Relaxed surfaces of TiN2Ta2C (P63/mmc)

Miller indices refer to the conventional cell with roughly a = 3.0 Å, c = 16.1 Å. A slab's termination, or an adsorbate's site, needn't be the most stable one. Unless it was free, the lattice is the bulk crystal's, which may come from another functional.

A (10-10) slab (8 C, 16 N, 16 Ta and 8 Ti atoms), relaxed in r2SCAN:
48
Lattice="3.0171 0 0 0 15.9286 0 0 0 26.2224" pbc="T T F"
Ta 1.509 10.486 7.641
Ta 1.509 13.407 7.641
N 0 9.144 8.29
N 0 14.749 8.29
C 0 11.946 8.366
Ti 1.509 8.093 9.296
Ti 1.509 15.8 9.296
N 0 1.122 10.012
N 0 6.842 10.012
Ta 0 10.536 10.115
Ta 0 13.357 10.115
C 0 3.982 10.286
Ta 1.509 2.578 10.836
Ta 1.509 5.387 10.836
N 1.509 9.154 10.967
C 1.509 11.946 10.997
N 1.509 14.739 10.967
Ti 0 0.06 11.824
Ti 0 7.905 11.824
N 1.509 1.195 12.649
C 1.509 3.982 12.617
N 1.509 6.769 12.649
Ta 1.509 10.527 12.733
Ta 1.509 13.366 12.733
Ta 0 2.563 13.489
Ta 0 5.402 13.489
N 0 9.16 13.574
C 0 11.946 13.606
N 0 14.733 13.574
Ti 1.509 8.024 14.399
Ti 1.509 15.869 14.399
C 0 3.982 15.225
N 0 1.189 15.255
N 0 6.775 15.255
Ta 0 10.542 15.387
Ta 0 13.351 15.387
C 1.509 11.946 15.937
Ta 1.509 2.572 16.107
Ta 1.509 5.392 16.107
N 1.509 9.086 16.21
N 1.509 14.807 16.21
Ti 0 0.129 16.927
Ti 0 7.836 16.927
N 1.509 1.18 17.932
C 1.509 3.982 17.856
N 1.509 6.784 17.932
Ta 0 2.521 18.581
Ta 0 5.443 18.581

A (10-11) slab (8 C, 16 N, 16 Ta and 8 Ti atoms), relaxed in r2SCAN with the first 22 atoms held:
48
Lattice="3.0171 0 0 1.5085 16.1415 0 0 0 26.2781" pbc="T T F"
Ta 3.017 4.205 11.093
Ta 1.509 9.399 11.062
Ti 3.017 14.873 11.078
Ta 1.509 12.205 11.523
N 3.017 7.888 11.697
N 1.509 15.888 12.127
C 3.017 10.661 12.152
Ti 1.509 6.59 12.367
C 3.017 2.52 12.582
N 3.017 13.434 12.607
N 3.017 5.293 13.037
Ta 1.509 0.976 13.211
Ta 3.017 8.976 13.641
Ta 1.509 3.782 13.671
Ti 1.509 14.45 13.656
Ta 3.017 11.782 14.101
N 1.509 7.465 14.275
C 1.509 10.238 14.73
N 3.017 15.465 14.705
Ti 3.017 6.167 14.945
C 1.509 2.097 15.16
N 1.509 13.011 15.185
N 3.017 14.181 7.715
Ti 1.509 15.106 8.528
Ta 3.017 9.684 8.604
Ta 3.017 12.646 9.018
N 1.509 8.266 9.064
C 1.509 11.064 9.424
N 1.509 0.141 9.56
Ti 3.017 7.068 9.895
N 1.509 13.813 10.044
C 1.509 2.91 10.321
N 1.509 5.756 10.445
Ta 3.017 1.42 10.599
N 1.509 4.842 15.623
Ta 3.017 0.546 15.773
Ta 3.017 3.345 16.244
Ta 1.509 8.548 16.272
Ti 3.017 14.061 16.288
Ta 1.509 11.323 16.612
N 3.017 7.004 16.899
C 3.017 9.918 17.018
Ti 1.509 5.667 17.422
N 1.509 15.041 17.352
C 3.017 1.672 17.758
Ta 1.509 0.119 18.212
N 3.017 4.446 18.251
Ta 1.509 3.015 18.684

A (20-21) slab (16 C, 32 N, 32 Ta and 16 Ti atoms), relaxed in r2SCAN with the first 42 atoms held:
96
Lattice="3.0171 0 0 1.5085 31.9642 0 0 0 27.1561" pbc="T T F"
Ta 1.509 9.991 11.444
N 1.509 30.227 11.356
Ta 3.017 1.982 11.661
Ta 1.509 12.825 11.677
Ti 3.017 23.386 11.669
Ta 3.017 4.816 11.894
N 1.509 16.545 11.982
N 3.017 8.536 12.199
C 1.509 19.346 12.212
Ti 3.017 31.323 12.32
C 3.017 11.337 12.429
N 1.509 22.147 12.441
N 3.017 14.138 12.658
Ta 1.509 25.866 12.746
Ti 1.509 7.297 12.971
Ta 3.017 17.858 12.963
Ta 1.509 28.7 12.979
Ta 3.017 20.692 13.196
N 3.017 0.456 13.284
C 3.017 3.257 13.514
N 3.017 24.411 13.501
Ti 1.509 15.235 13.622
N 3.017 6.058 13.743
C 3.017 27.212 13.731
Ta 3.017 9.777 14.048
N 3.017 30.013 13.96
Ta 1.509 1.769 14.265
Ta 3.017 12.612 14.281
Ti 1.509 23.172 14.273
Ta 1.509 4.603 14.498
N 3.017 16.331 14.586
N 1.509 8.322 14.803
C 3.017 19.132 14.816
Ti 1.509 31.11 14.924
C 1.509 11.123 15.033
N 3.017 21.933 15.045
N 1.509 13.924 15.262
Ta 3.017 25.653 15.35
Ti 3.017 7.083 15.575
Ta 1.509 17.644 15.567
Ta 3.017 28.487 15.583
Ta 1.509 20.478 15.8
N 3.017 14.49 7.717
Ta 1.509 26.247 7.688
Ta 1.509 29.181 7.932
N 3.017 24.853 8.232
Ti 1.509 15.468 8.448
C 3.017 27.656 8.51
N 3.017 30.467 8.696
Ta 3.017 10.077 8.971
Ta 3.017 13.065 9.149
Ti 1.509 23.709 9.156
N 3.017 16.742 9.383
N 1.509 8.7 9.544
C 1.509 11.521 9.677
N 3.017 22.424 9.796
Ti 1.509 31.439 9.795
C 3.017 19.559 9.897
N 1.509 14.321 10.078
Ta 3.017 26.101 10.148
Ta 1.509 18.096 10.317
Ta 3.017 28.918 10.382
Ti 3.017 7.574 10.469
Ta 1.509 20.905 10.54
N 1.509 0.632 10.651
N 1.509 24.658 10.889
Ti 3.017 15.503 11.002
N 1.509 6.302 11.123
C 1.509 27.435 11.139
C 1.509 3.442 11.243
N 1.509 0.265 15.898
C 1.509 27.028 16.002
C 1.509 3.042 16.105
N 1.509 24.159 16.129
Ti 3.017 15.064 16.278
N 1.509 5.816 16.356
N 1.509 29.843 16.593
Ta 1.509 9.563 16.706
Ta 1.509 12.357 16.819
Ti 3.017 22.879 16.781
Ta 3.017 1.562 16.867
Ta 3.017 4.377 17.097
C 3.017 10.988 17.338
N 1.509 16.129 17.263
C 1.509 18.93 17.444
Ti 3.017 31.004 17.449
N 3.017 8.071 17.454
N 1.509 21.736 17.709
Ta 3.017 17.414 18.024
Ti 1.509 6.777 18.087
Ta 3.017 20.345 18.257
N 3.017 0.012 18.551
C 3.017 2.824 18.741
N 3.017 5.63 19.011
Ta 1.509 1.298 19.315
Ta 1.509 4.236 19.556

A (10-12) slab (10 C, 20 N, 20 Ta and 10 Ti atoms), relaxed in r2SCAN:
60
Lattice="3.0171 0 0 0 16.7639 0 0 0 27.2164" pbc="T T F"
N 0 13.272 7.629
Ta 0 8.771 7.898
N 1.509 7.292 8.127
C 1.509 1.694 8.5
Ti 1.509 14.158 8.46
Ta 0 0.242 8.689
Ti 0 5.976 8.764
Ta 0 11.633 8.767
C 1.509 10.006 8.931
N 1.509 4.564 9.068
Ta 0 2.934 9.432
N 0 15.175 9.79
N 1.509 12.651 9.933
Ta 1.509 8.106 10.269
C 0 1.044 10.722
N 0 6.509 10.657
Ti 1.509 5.037 11.116
Ti 0 13.604 11.068
Ta 1.509 16.187 11.12
Ta 1.509 10.806 11.19
C 0 9.174 11.536
N 0 3.712 11.574
Ta 1.509 2.141 11.978
N 1.509 14.35 12.329
N 0 11.847 12.419
Ta 0 7.276 12.752
N 1.509 5.694 13.147
C 1.509 0.27 13.205
Ti 0 4.309 13.608
Ta 0 9.981 13.63
Ti 1.509 12.691 13.608
Ta 0 15.402 13.587
C 1.509 8.349 14.012
N 1.509 2.925 14.069
Ta 0 1.343 14.465
N 0 13.536 14.797
N 1.509 11.033 14.887
Ta 1.509 6.478 15.239
N 0 4.907 15.642
C 0 16.208 15.68
Ta 1.509 14.577 16.026
Ti 1.509 3.582 16.1
Ta 1.509 9.196 16.097
Ti 0 11.779 16.149
C 0 7.575 16.494
N 0 2.11 16.56
Ta 1.509 0.513 16.947
N 1.509 12.732 17.283
N 0 10.208 17.426
Ta 0 5.685 17.784
N 1.509 4.055 18.148
C 1.509 15.377 18.285
Ta 0 13.75 18.449
Ti 0 2.643 18.453
Ta 0 8.377 18.527
C 1.509 6.924 18.716
Ti 1.509 11.225 18.756
N 1.509 1.327 19.089
Ta 0 16.611 19.319
N 0 12.111 19.587
